Relaxed point defects in TaNiPt2 (I4/mmm)

Each is one defect in a periodic cell, named by the atoms that it adds and removes. Nearby atoms may have rearranged, and its site needn't be the most stable one. Unless it was free, the lattice is the bulk crystal's, which may come from another functional.

One Ni vacancy (Ni15Pt32Ta16), relaxed in r2SCAN:
63
Lattice="7.7071 7.7071 0 0 -7.7071 7.7977 15.4142 -15.4142 15.5954" pbc="T T T"
Ta 3.854 3.854 0
Ni 3.854 -3.854 3.899
Ta 5.781 -1.926 3.899
Ni 7.707 0 3.899
Ta 5.781 1.926 3.899
Ta 9.633 1.926 3.899
Pt 0 -5.78 5.848
Pt 1.926 -3.852 5.846
Pt 5.781 -3.855 5.846
Pt 3.852 -1.926 5.846
Pt 7.707 -1.927 5.848
Pt 5.78 0 5.848
Pt 9.634 0 5.848
Pt 11.562 1.926 5.846
Ta 3.854 -7.707 7.798
Ni 1.93 -5.777 7.792
Ni 5.777 -5.777 7.803
Ni 9.637 -5.777 7.803
Ta 7.707 -3.854 7.798
Ta 11.561 -3.854 7.798
Ni 5.777 -1.93 7.792
Ni 9.637 -1.93 7.792
Ni 13.484 -1.93 7.803
Pt 3.852 -9.633 9.75
Pt 7.707 -9.634 9.747
Pt 5.78 -7.707 9.747
Pt 9.634 -7.707 9.747
Pt 7.707 -5.78 9.747
Pt 11.562 -5.781 9.75
Pt 9.633 -3.852 9.75
Pt 13.488 -3.855 9.75
Ni 11.561 -11.561 11.697
Ta 9.633 -9.633 11.697
Ta 13.498 -9.623 11.697
Ni 11.576 -7.707 11.697
Ta 13.498 -5.791 11.697
Ta 17.33 -5.791 11.697
Ni 15.414 -3.869 11.697
Pt 9.633 -11.562 13.643
Pt 13.488 -11.559 13.643
Pt 11.562 -9.633 13.643
Pt 15.414 -9.625 13.64
Pt 13.496 -7.707 13.64
Pt 17.332 -7.707 13.64
Pt 15.414 -5.789 13.64
Pt 19.266 -5.781 13.643
Ta 11.561 -15.414 15.595
Ta 15.414 -15.414 15.614
Ni 13.484 -13.484 15.59
Ta 15.414 -11.561 15.595
Ni 17.344 -9.637 15.601
Ta 15.414 -7.707 15.576
Pt 11.562 -17.34 17.547
Pt 19.266 -13.488 17.547
Pt 17.34 -11.562 17.547
Pt 21.195 -11.559 17.547
Pt 15.414 -17.332 17.55
Pt 13.496 -15.414 17.55
Pt 17.332 -15.414 17.55
Pt 15.414 -13.496 17.55
Ni 15.414 -19.252 19.494
Ta 17.33 -17.33 19.494
Ni 19.252 -15.414 19.494
